Relaxed point defects in CuZn2GaTe4 (I-42m)

Each is one defect in a periodic cell, named by the atoms that it adds and removes. Nearby atoms may have rearranged, and its site needn't be the most stable one. Unless it was free, the lattice is the bulk crystal's, which may come from another functional.

Co in place of one Ga atom (CoCu6Ga5Te24Zn12, charge -1, atomic moments summing to 2.7 μB), relaxed in r2SCAN:
48
Lattice="3.0376 -9.1128 -6.0544 3.0376 9.1128 -6.0544 9.1128 -3.0376 6.0544" pbc="T T T"
Cu 6.073 -0.007 -12.093
Zn 6.13 -3.022 -9.064
Zn 9.102 -0.046 -9.057
Zn 6.04 3.02 -9.06
Te 4.536 -4.53 -7.548
Te 7.601 -1.527 -7.511
Te 4.559 1.526 -7.509
Ga 6.07 -6.091 -6.054
Cu 9.103 -3.032 -6.061
Co 6.071 -0.006 -6.072
Cu 3.043 3.022 -6.065
Cu 3.049 -3.029 -6.043
Ga 12.141 0.001 -6.043
Cu 9.097 3.018 -6.034
Ga 6.077 6.061 -6.048
Te 4.53 -7.627 -4.552
Te 7.611 -4.534 -4.565
Te 13.695 -4.531 -4.551
Te 4.558 -1.524 -4.608
Te 10.596 -1.547 -4.562
Te 7.58 1.512 -4.607
Te 4.535 4.515 -4.567
Zn 3.06 -0.057 -3.054
Zn 9.081 0.042 -3.059
Zn 9.111 -6.075 -3.03
Zn 6.026 -3.022 -3.049
Zn 12.172 -2.987 -2.999
Zn 6.12 3.01 -3.048
Zn 12.153 3.033 -3.022
Te 10.655 -10.662 -1.479
Te 7.566 -7.567 -1.489
Te 4.58 -4.59 -1.487
Te 10.661 -4.58 -1.492
Te 1.489 -1.497 -1.478
Te 7.568 -1.495 -1.5
Te 4.58 1.488 -1.5
Te 10.655 1.481 -1.488
Te 7.567 4.584 -1.482
Ga 9.103 -3.043 -0.005
Cu 6.077 -0.002 -0.013
Ga 9.127 3.042 0
Te 10.661 -7.561 1.485
Te 7.56 -4.593 1.492
Te 4.589 -1.49 1.482
Te 10.657 -1.505 1.489
Te 7.569 1.486 1.482
Zn 6.074 -3.038 3.026
Zn 9.118 -0.008 3.029

Co in place of one Ga atom (CoCu6Ga5Te24Zn12, charge +1, atomic moments summing to 1.1 μB), relaxed in r2SCAN:
48
Lattice="3.0376 -9.1128 -6.0544 3.0376 9.1128 -6.0544 9.1128 -3.0376 6.0544" pbc="T T T"
Zn 6.088 -3.034 -9.037
Zn 9.103 -0.023 -9.043
Zn 6.074 3.018 -9.045
Te 4.522 -4.55 -7.534
Te 7.58 -1.525 -7.483
Te 4.572 1.501 -7.491
Cu 9.112 -3.04 -6.061
Co 6.072 -0.009 -6.067
Cu 9.096 3.03 -6.05
Cu 3.041 9.102 -6.053
Ga 6.076 -6.103 -6.047
Cu 3.044 -3.042 -6.027
Ga 12.162 -0.014 -6.028
Ga 6.063 6.089 -6.048
Te 7.625 -4.542 -4.571
Te 13.713 -4.524 -4.553
Te 10.602 -1.556 -4.551
Te 4.567 -1.517 -4.646
Te 7.568 1.512 -4.644
Te 4.519 4.531 -4.575
Te 4.523 -7.644 -4.549
Zn 6.066 -3.021 -3.059
Zn 3.06 -0.017 -3.074
Zn 9.092 0.039 -3.061
Zn 6.1 3.033 -3.058
Zn 9.119 -6.093 -3.025
Zn 12.164 -3.032 -2.979
Te 10.662 -10.669 -1.485
Te 7.569 -7.574 -1.466
Te 4.584 -4.565 -1.489
Te 10.651 -4.602 -1.478
Te 1.499 -1.477 -1.509
Te 7.555 -1.476 -1.507
Te 4.593 1.483 -1.515
Te 10.654 1.49 -1.498
Te 7.566 4.579 -1.491
Ga 9.096 -3.037 -0.009
Cu 6.061 -0.007 -0.012
Cu 12.151 -0.008 -0.021
Ga 9.125 3.044 0.027
Te 10.673 -7.571 1.505
Te 7.556 -4.588 1.485
Te 4.579 -1.482 1.495
Te 10.658 -1.49 1.463
Te 7.564 1.475 1.479
Zn 9.115 -6.072 3.029
Zn 6.075 -3.034 3.027
Zn 9.11 -0.008 3.029

Cr in place of one Ga atom (CrCu6Ga5Te24Zn12, charge +3, atomic moments summing to 3.4 μB), relaxed in r2SCAN:
48
Lattice="3.0376 -9.1128 -6.0544 3.0376 9.1128 -6.0544 9.1128 -3.0376 6.0544" pbc="T T T"
Zn 6.083 -3.044 -9.07
Te 4.531 -4.534 -7.541
Te 7.661 -1.575 -7.541
Te 4.508 1.586 -7.543
Cu 9.14 -3.061 -6.059
Cr 6.062 -0.009 -6.082
Cu 9.104 3.034 -6.064
Ga 6.082 -6.084 -6.033
Ga 12.155 0.006 -6.038
Ga 6.078 6.071 -6.029
Te 4.517 -7.634 -4.57
Te 7.639 -4.527 -4.576
Te 13.704 -4.516 -4.564
Te 4.528 -1.559 -4.569
Te 10.597 -1.549 -4.574
Te 7.611 1.541 -4.591
Te 4.516 4.514 -4.575
Zn 6.09 -9.109 -3.029
Zn 3.042 -6.06 -3.034
Zn 9.119 -6.081 -3.028
Zn 6.085 -3.055 -3.02
Zn 12.14 -3.03 -3.013
Zn 3.03 -0.013 -3.02
Zn 9.106 -0.006 -3.023
Zn 6.066 3.034 -3.015
Te 10.657 -10.667 -1.486
Te 7.566 -7.564 -1.488
Te 4.581 -4.585 -1.49
Te 10.659 -4.59 -1.49
Te 1.484 -1.494 -1.48
Te 7.56 -1.496 -1.489
Te 4.582 1.479 -1.491
Te 10.652 1.482 -1.503
Te 7.573 4.57 -1.498
Cu 12.152 -6.079 -0.015
Ga 9.1 -3.052 0.013
Cu 6.074 -0.004 -0.011
Cu 12.118 0.008 0.003
Ga 9.127 3.033 0.025
Cu 12.145 6.068 -0.002
Te 10.672 -7.545 1.484
Te 7.546 -4.608 1.493
Te 4.599 -1.478 1.477
Te 10.655 -1.5 1.482
Te 7.561 1.473 1.481
Zn 9.117 -6.07 3.035
Zn 6.078 -3.034 3.032
Zn 9.117 -0.006 3.036

Cr in place of one Ga atom (CrCu6Ga5Te24Zn12, charge +1, atomic moments summing to 1.9 μB), relaxed in r2SCAN:
48
Lattice="3.0376 -9.1128 -6.0544 3.0376 9.1128 -6.0544 9.1128 -3.0376 6.0544" pbc="T T T"
Cu 6.073 -0.005 -12.102
Zn 6.077 -3.051 -9.069
Te 4.533 -4.542 -7.536
Te 7.659 -1.574 -7.535
Te 4.513 1.583 -7.54
Cu 3.046 -3.035 -6.057
Cr 6.062 -0.015 -6.098
Cu 9.106 3.033 -6.057
Ga 6.073 -6.096 -6.044
Cu 9.142 -3.067 -6.049
Ga 6.068 6.085 -6.049
Te 4.519 -7.637 -4.553
Te 7.629 -4.541 -4.57
Te 13.707 -4.522 -4.554
Te 4.542 -1.544 -4.568
Te 10.607 -1.539 -4.574
Te 7.596 1.532 -4.595
Te 4.525 4.524 -4.578
Zn 6.098 -9.114 -3.03
Zn 3.043 -6.059 -3.035
Zn 9.123 -6.09 -3.03
Zn 6.089 -3.06 -3.022
Zn 12.139 -3.038 -3.016
Zn 3.025 -0.005 -3.022
Zn 9.104 -0.011 -3.029
Zn 6.058 3.036 -3.021
Te 10.664 -10.667 -1.488
Te 7.572 -7.567 -1.478
Te 4.578 -4.576 -1.483
Te 10.656 -4.584 -1.483
Te 1.483 -1.49 -1.488
Te 7.558 -1.493 -1.489
Te 4.582 1.481 -1.491
Te 10.645 1.491 -1.503
Te 7.577 4.566 -1.498
Ga 9.132 -9.113 0
Ga 9.094 -3.05 -0.001
Cu 6.074 -0.003 -0.007
Cu 12.117 0.014 0.008
Ga 9.123 3.037 0.025
Te 10.67 -7.547 1.488
Te 7.552 -4.597 1.498
Te 4.591 -1.487 1.482
Te 10.652 -1.504 1.481
Te 7.568 1.479 1.482
Zn 9.115 -6.074 3.03
Zn 6.074 -3.031 3.026
Zn 9.11 -0.005 3.029

Cr in place of one Ga atom (CrCu6Ga5Te24Zn12, charge -1, atomic moments summing to 3.2 μB), relaxed in r2SCAN:
48
Lattice="3.0376 -9.1128 -6.0544 3.0376 9.1128 -6.0544 9.1128 -3.0376 6.0544" pbc="T T T"
Zn 6.104 -3.059 -9.119
Zn 9.118 -0.038 -9.103
Zn 6.041 3.044 -9.106
Te 4.53 -4.524 -7.555
Te 7.606 -1.553 -7.623
Te 4.535 1.535 -7.614
Ga 6.073 -6.079 -6.065
Cu 9.058 -3.009 -6.077
Ga 12.118 -0.002 -6.053
Cu 3.08 2.99 -6.07
Cu 15.171 -3.035 -6.028
Cr 6.086 0.001 -6.036
Cu 9.138 3.039 -6.024
Ga 6.086 6.053 -6.043
Te 4.534 -7.615 -4.569
Te 7.599 -4.521 -4.565
Te 13.68 -4.536 -4.562
Te 10.554 -1.535 -4.582
Te 4.552 4.49 -4.575
Te 4.479 -1.601 -4.523
Te 7.675 1.591 -4.509
Zn 12.13 -3 -3.05
Zn 9.105 -6.069 -3.033
Zn 6.012 -3.048 -3.001
Zn 3.041 -0.068 -2.999
Zn 9.11 0.042 -3.004
Zn 6.133 3.039 -3.006
Zn 12.157 3.032 -3.018
Te 10.653 -10.654 -1.481
Te 7.553 -7.566 -1.502
Te 4.575 -4.627 -1.465
Te 10.662 -4.578 -1.5
Te 7.579 -1.508 -1.493
Te 4.586 1.494 -1.497
Te 10.687 1.481 -1.453
Te 7.568 4.613 -1.453
Te 1.468 -1.506 -1.441
Cu 12.137 -6.087 -0.002
Ga 9.132 -3.033 0.005
Cu 6.092 0.002 -0.024
Ga 9.123 3.039 0
Te 10.633 -7.562 1.462
Te 7.586 -4.572 1.5
Te 4.613 -1.493 1.463
Te 10.686 -1.507 1.501
Te 7.568 1.487 1.483
Zn 6.077 -3.034 3.028
Zn 9.125 -0.01 3.025

Cr in place of one Ga atom (CrCu6Ga5Te24Zn12, charge -3, atomic moments summing to 3.2 μB), loosely relaxed in r2SCAN:
48
Lattice="3.0376 -9.1128 -6.0544 3.0376 9.1128 -6.0544 9.1128 -3.0376 6.0544" pbc="T T T"
Zn 6.153 -3.055 -9.095
Zn 9.112 -0.06 -9.094
Zn 6.011 3.018 -9.093
Te 7.653 -1.582 -7.603
Te 4.488 1.57 -7.595
Te 4.522 -4.504 -7.547
Ga 6.074 -6.08 -6.054
Cu 9.094 -3.04 -6.098
Cr 6.079 -0.006 -6.053
Ga 12.103 -0.002 -6.076
Ga 6.09 6.031 -6.071
Cu 15.158 -3.038 -6.01
Cu 9.121 3.019 -6.002
Te 4.522 -7.633 -4.566
Te 7.624 -4.497 -4.577
Te 10.521 -1.554 -4.577
Te 4.529 4.447 -4.555
Te 13.687 -4.529 -4.527
Te 4.484 -1.585 -4.519
Te 7.662 1.561 -4.51
Zn 9.09 -6.055 -3.028
Zn 5.995 -3.058 -3.016
Zn 12.129 -2.952 -3.041
Zn 3.03 -0.074 -3.01
Zn 9.102 0.043 -3.011
Zn 6.146 3.013 -3.022
Te 10.697 -10.68 -1.486
Te 7.513 -7.529 -1.518
Te 4.612 -4.689 -1.495
Te 10.673 -4.577 -1.501
Te 1.424 -1.463 -1.453
Te 7.569 -1.508 -1.493
Te 4.589 1.479 -1.494
Te 10.673 1.505 -1.464
Te 7.591 4.597 -1.469
Cu 12.136 -6.073 0.016
Ga 9.135 -3.026 0.01
Cu 6.103 0.007 -0.015
Cu 12.164 -0.009 -0.035
Ga 9.137 3.055 0.006
Te 10.635 -7.547 1.473
Te 7.569 -4.583 1.48
Te 4.649 -1.476 1.481
Te 10.704 -1.479 1.49
Te 7.571 1.495 1.489
Zn 9.119 -6.061 3.028
Zn 6.1 -3.03 3.027
Zn 9.139 -0.013 3.028

Cr in place of one Ga atom (CrCu6Ga5Te24Zn12, charge -2, atomic moments summing to 3.8 μB), relaxed in r2SCAN:
48
Lattice="3.0376 -9.1128 -6.0544 3.0376 9.1128 -6.0544 9.1128 -3.0376 6.0544" pbc="T T T"
Zn 6.153 -3.044 -9.098
Zn 9.1 -0.081 -9.088
Zn 5.993 3.024 -9.084
Te 4.537 -4.515 -7.555
Te 7.647 -1.591 -7.592
Te 4.481 1.571 -7.588
Ga 6.067 -6.086 -6.059
Cu 9.08 -3.046 -6.075
Cr 6.079 -0.002 -6.053
Cu 3.051 3.021 -6.066
Cu 15.163 -3.036 -6.01
Ga 12.107 0.002 -6.048
Cu 9.133 3.026 -6.018
Ga 6.093 6.034 -6.043
Te 7.598 -4.524 -4.564
Te 10.541 -1.538 -4.595
Te 4.556 4.478 -4.576
Te 4.53 -7.616 -4.55
Te 13.679 -4.535 -4.53
Te 4.483 -1.587 -4.527
Te 7.669 1.57 -4.524
Zn 9.101 -6.066 -3.03
Zn 5.988 -3.043 -3.015
Zn 12.134 -2.951 -3.043
Zn 3.042 -0.085 -3.007
Zn 9.114 0.065 -3.026
Zn 6.162 3.02 -3.031
Zn 12.159 3.032 -3.018
Te 10.653 -10.652 -1.477
Te 7.548 -7.574 -1.512
Te 4.571 -4.644 -1.471
Te 10.665 -4.568 -1.51
Te 7.588 -1.508 -1.508
Te 4.583 1.498 -1.505
Te 10.68 1.497 -1.454
Te 7.581 4.6 -1.458
Te 1.466 -1.508 -1.426
Cu 12.145 -6.068 -0.007
Ga 9.136 -3.027 0.002
Cu 6.102 0.005 -0.037
Ga 9.138 3.055 -0.008
Te 10.634 -7.55 1.447
Te 4.623 -1.494 1.45
Te 7.589 -4.572 1.493
Te 10.685 -1.5 1.507
Te 7.573 1.496 1.479
Zn 6.078 -3.036 3.027
Zn 9.127 -0.004 3.027

Cr in place of one Ga atom (CrCu6Ga5Te24Zn12, atomic moments summing to 2.6 μB), loosely relaxed in r2SCAN:
48
Lattice="3.0376 -9.1128 -6.0544 3.0376 9.1128 -6.0544 9.1128 -3.0376 6.0544" pbc="T T T"
Cu 6.073 -0.008 -12.096
Zn 6.081 -3.054 -9.068
Zn 9.106 -0.031 -9.06
Zn 6.06 3.022 -9.058
Te 4.52 -4.55 -7.544
Te 7.607 -1.571 -7.533
Te 4.524 1.525 -7.527
Ga 6.066 -6.105 -6.06
Cu 9.105 -3.052 -6.055
Cu 3.04 3.041 -6.059
Cr 6.103 0.009 -5.98
Ga 12.131 -0.019 -6.048
Te 7.61 -4.548 -4.574
Te 4.467 -1.613 -4.622
Te 10.584 -1.559 -4.565
Te 7.694 1.627 -4.572
Te 4.536 4.527 -4.575
Te 4.524 -7.637 -4.55
Te 13.701 -4.527 -4.549
Zn 6.052 -3.036 -3.052
Zn 3.043 -0.034 -3.053
Zn 9.111 -6.09 -3.037
Zn 12.139 -3.034 -3.007
Zn 9.124 0.034 -3.04
Zn 6.103 3.052 -3.034
Te 10.657 -10.666 -1.479
Te 7.565 -7.572 -1.486
Te 4.582 -4.575 -1.488
Te 10.644 -4.599 -1.49
Te 1.49 -1.488 -1.484
Te 7.563 -1.478 -1.517
Te 4.591 1.484 -1.518
Te 10.666 1.501 -1.479
Te 7.578 4.59 -1.475
Cu 12.092 -6.139 -0.01
Cu 6.128 -6.02 -0.015
Ga 3.041 -3.03 0.007
Ga 9.117 -3.02 -0.018
Cu 6.075 0.001 -0.017
Ga 9.126 3.042 0.023
Te 10.632 -7.6 1.5
Te 7.594 -4.552 1.493
Te 4.592 -1.481 1.487
Te 10.666 -1.49 1.478
Te 7.568 1.48 1.48
Zn 9.119 -6.07 3.028
Zn 6.078 -3.03 3.026
Zn 9.111 -0.014 3.026

V in place of one Ga atom (Cu6Ga5Te24VZn12, charge +2, atomic moments summing to 1.8 μB), loosely relaxed in r2SCAN:
48
Lattice="3.0376 -9.1128 -6.0544 3.0376 9.1128 -6.0544 9.1128 -3.0376 6.0544" pbc="T T T"
Zn 6.084 -3.047 -9.072
Zn 9.113 -0.013 -9.075
Te 4.535 -4.541 -7.551
Te 4.497 1.57 -7.563
Te 7.624 -1.558 -7.548
Cu 9.119 -3.057 -6.066
Ga 6.076 -6.088 -6.028
V 6.054 0.014 -6.045
Ga 12.15 0.003 -6.022
Ga 6.078 6.065 -6.016
Te 4.517 -7.637 -4.563
Te 7.634 -4.525 -4.574
Te 13.702 -4.523 -4.555
Te 4.506 -1.583 -4.561
Te 10.571 -1.551 -4.585
Te 7.641 1.561 -4.571
Te 4.519 4.507 -4.567
Zn 3.03 -6.067 -3.029
Zn 9.113 -6.083 -3.033
Zn 6.069 -3.061 -3.022
Zn 12.124 -3.016 -3.031
Zn 3.036 -0.022 -3.02
Zn 9.112 0.011 -3.013
Zn 6.079 3.041 -3.009
Zn 9.111 6.073 -3.018
Te 10.658 -10.66 -1.489
Te 7.568 -7.571 -1.498
Te 4.581 -4.594 -1.488
Te 10.662 -4.586 -1.505
Te 1.488 -1.494 -1.47
Te 7.572 -1.505 -1.507
Te 4.583 1.488 -1.497
Te 10.667 1.491 -1.492
Te 7.575 4.575 -1.487
Cu 6.088 -6.074 -0.01
Cu 12.148 -6.085 -0.032
Ga 9.113 -3.04 0.02
Cu 6.082 -0.009 -0.022
Cu 12.132 0.008 -0.001
Ga 9.127 3.037 0.018
Cu 12.138 6.066 0.003
Te 10.679 -7.548 1.476
Te 7.561 -4.597 1.482
Te 4.606 -1.475 1.477
Te 10.68 -1.492 1.486
Te 7.565 1.47 1.472
Zn 9.12 -6.07 3.035
Zn 9.118 -0.013 3.03

V in place of one Ga atom (Cu6Ga5Te24VZn12, atomic moments summing to 1.8 μB), loosely relaxed in r2SCAN:
48
Lattice="3.0376 -9.1128 -6.0544 3.0376 9.1128 -6.0544 9.1128 -3.0376 6.0544" pbc="T T T"
Zn 6.078 -3.058 -9.082
Te 7.649 -1.579 -7.561
Te 4.506 1.576 -7.564
Te 4.527 -4.54 -7.54
Ga 6.072 -6.088 -6.051
V 6.069 -0.005 -6.086
Ga 12.151 -0.001 -6.052
Cu 9.127 -3.056 -6.047
Cu 15.181 -3.043 -6.043
Ga 6.074 6.075 -6.047
Te 4.523 -7.63 -4.56
Te 7.622 -4.538 -4.568
Te 13.695 -4.531 -4.557
Te 4.524 -1.565 -4.559
Te 10.596 -1.541 -4.571
Te 7.621 1.55 -4.562
Te 4.532 4.519 -4.571
Zn 6.092 -9.12 -3.035
Zn 3.039 -6.058 -3.04
Zn 9.117 -6.085 -3.033
Zn 6.077 -3.053 -3.021
Zn 12.133 -3.033 -3.026
Zn 3.033 -0.018 -3.023
Zn 9.113 0.003 -3.021
Zn 6.076 3.039 -3.014
Te 10.658 -10.663 -1.483
Te 7.568 -7.566 -1.485
Te 4.582 -4.584 -1.481
Te 10.654 -4.587 -1.487
Te 1.484 -1.492 -1.477
Te 7.57 -1.495 -1.489
Te 4.581 1.487 -1.489
Te 10.658 1.489 -1.487
Te 7.574 4.579 -1.484
Cu 6.079 -6.075 0.004
Cu 12.147 -6.081 -0.005
Ga 9.103 -3.048 0.001
Cu 6.081 0.001 -0.011
Cu 12.132 0.005 0.012
Ga 9.122 3.034 0.004
Te 10.658 -7.557 1.483
Te 7.562 -4.591 1.498
Te 4.596 -1.487 1.478
Te 10.656 -1.504 1.488
Te 7.569 1.484 1.481
Zn 9.117 -6.075 3.03
Zn 6.075 -3.033 3.026
Zn 9.112 -0.008 3.026

V in place of one Ga atom (Cu6Ga5Te24VZn12, charge -2, atomic moments summing to 3.1 μB), loosely relaxed in r2SCAN:
48
Lattice="3.0376 -9.1128 -6.0544 3.0376 9.1128 -6.0544 9.1128 -3.0376 6.0544" pbc="T T T"
Zn 6.13 -3.05 -9.121
Zn 9.09 -0.072 -9.089
Zn 6.002 3.039 -9.104
Te 4.533 -4.513 -7.565
Te 7.583 -1.559 -7.587
Te 4.501 1.526 -7.639
Ga 6.059 -6.083 -6.071
Cu 9.046 -3.016 -6.081
Ga 12.11 0.006 -6.053
Cu 3.106 2.98 -6.064
Cu 15.172 -3.036 -6.031
V 6.095 0.08 -5.992
Cu 9.134 3.026 -6.037
Ga 6.1 6.045 -6.04
Te 4.526 -7.613 -4.564
Te 7.591 -4.527 -4.571
Te 13.685 -4.534 -4.562
Te 4.487 -1.599 -4.56
Te 10.526 -1.524 -4.594
Te 4.563 4.48 -4.569
Te 7.714 1.61 -4.457
Zn 12.11 -2.979 -3.083
Zn 9.1 -6.073 -3.045
Zn 5.994 -3.042 -3.014
Zn 3.054 -0.075 -3.015
Zn 9.122 0.037 -2.969
Zn 12.144 3.019 -3.005
Zn 6.141 3.051 -2.988
Te 10.659 -10.651 -1.48
Te 7.547 -7.574 -1.517
Te 4.572 -4.644 -1.477
Te 10.67 -4.585 -1.534
Te 7.573 -1.511 -1.498
Te 4.587 1.495 -1.492
Te 1.476 -1.508 -1.445
Te 10.704 1.469 -1.422
Te 7.576 4.619 -1.44
Cu 12.135 -6.076 -0.033
Ga 9.135 -3.047 0.014
Cu 6.096 -0.001 -0.029
Ga 9.135 3.041 -0.007
Te 10.63 -7.539 1.448
Te 7.567 -4.6 1.511
Te 4.626 -1.487 1.475
Te 10.703 -1.494 1.512
Te 7.575 1.482 1.475
Zn 6.087 -3.041 3.034
Zn 9.134 -0.012 3.022

V in place of one Ga atom (Cu6Ga5Te24VZn12, charge -1, atomic moments summing to 2.5 μB), loosely relaxed in r2SCAN:
48
Lattice="3.0376 -9.1128 -6.0544 3.0376 9.1128 -6.0544 9.1128 -3.0376 6.0544" pbc="T T T"
Cu 6.06 -0.001 -12.079
Zn 6.122 -3.03 -9.081
Zn 9.101 -0.048 -9.074
Zn 6.033 3.026 -9.067
Te 4.531 -4.537 -7.565
Te 7.607 -1.541 -7.55
Te 4.538 1.528 -7.547
Ga 6.063 -6.096 -6.068
Cu 9.08 -3.033 -6.074
Cu 3.066 3.022 -6.069
Ga 12.111 -0.021 -6.049
Ga 6.089 6.064 -6.046
V 6.067 -0.012 -5.892
Te 4.528 -7.622 -4.554
Te 7.609 -4.545 -4.58
Te 13.686 -4.536 -4.55
Te 10.566 -1.559 -4.573
Te 4.542 4.518 -4.573
Te 4.394 -1.68 -4.547
Te 7.743 1.658 -4.546
Zn 9.108 -6.083 -3.042
Zn 6.038 -3.052 -3.042
Zn 12.153 -2.992 -3.023
Zn 3.025 -0.05 -3.025
Zn 9.13 0.043 -3.034
Zn 6.127 3.051 -3.039
Te 10.652 -10.661 -1.478
Te 7.566 -7.574 -1.503
Te 4.584 -4.6 -1.482
Te 10.652 -4.582 -1.512
Te 1.473 -1.497 -1.452
Te 7.576 -1.492 -1.516
Te 4.59 1.493 -1.518
Te 10.679 1.493 -1.466
Te 7.572 4.6 -1.467
Cu 12.07 -6.155 -0.047
Cu 6.158 -6.014 -0.016
Ga 9.132 -3.023 -0.013
Cu 6.087 0.004 -0.027
Ga 9.128 3.045 -0.006
Te 10.615 -7.598 1.482
Te 7.606 -4.548 1.499
Te 4.606 -1.485 1.471
Te 10.675 -1.49 1.484
Te 7.571 1.488 1.473
Zn 9.12 -6.077 3.033
Zn 6.075 -3.033 3.026
Zn 9.114 -0.014 3.02

V in place of one Ga atom (Cu6Ga5Te24VZn12, charge +1, atomic moments summing to 1 μB), loosely relaxed in r2SCAN:
48
Lattice="3.0376 -9.1128 -6.0544 3.0376 9.1128 -6.0544 9.1128 -3.0376 6.0544" pbc="T T T"
Zn 6.081 -3.052 -9.078
Zn 9.112 -0.016 -9.073
Zn 6.065 3.041 -9.08
Te 4.512 1.554 -7.559
Te 4.533 -4.541 -7.537
Te 7.616 -1.568 -7.549
Cu 9.106 -3.058 -6.056
Cu 9.12 3.025 -6.052
Ga 6.072 -6.097 -6.031
Cu 15.17 -3.052 -6.039
V 6.054 -0.007 -6.046
Ga 12.142 -0.009 -6.023
Ga 6.074 6.06 -6.019
Te 4.514 -7.638 -4.555
Te 7.623 -4.533 -4.565
Te 13.684 -4.54 -4.553
Te 4.507 -1.582 -4.553
Te 10.57 -1.559 -4.577
Te 7.626 1.542 -4.568
Te 4.519 4.496 -4.568
Zn 9.11 -6.089 -3.029
Zn 6.061 -3.07 -3.016
Zn 12.126 -3.021 -3.027
Zn 3.022 -0.03 -3.011
Zn 9.108 0.001 -3.017
Zn 6.08 3.031 -3.013
Zn 12.15 3.026 -3.019
Zn 9.108 6.062 -3.013
Te 10.656 -10.666 -1.483
Te 7.567 -7.58 -1.489
Te 4.577 -4.602 -1.476
Te 10.656 -4.589 -1.498
Te 1.476 -1.507 -1.465
Te 7.565 -1.508 -1.5
Te 4.578 1.48 -1.497
Te 10.666 1.47 -1.486
Te 7.561 4.572 -1.478
Cu 12.144 -6.084 -0.016
Ga 9.107 -3.045 0.015
Cu 6.077 -0.015 -0.013
Cu 12.135 -0.016 0.004
Ga 9.121 3.024 -0.002
Te 10.67 -7.563 1.478
Te 7.563 -4.601 1.487
Te 4.6 -1.488 1.487
Te 10.668 -1.502 1.496
Te 7.563 1.472 1.478
Zn 9.115 -0.011 3.033
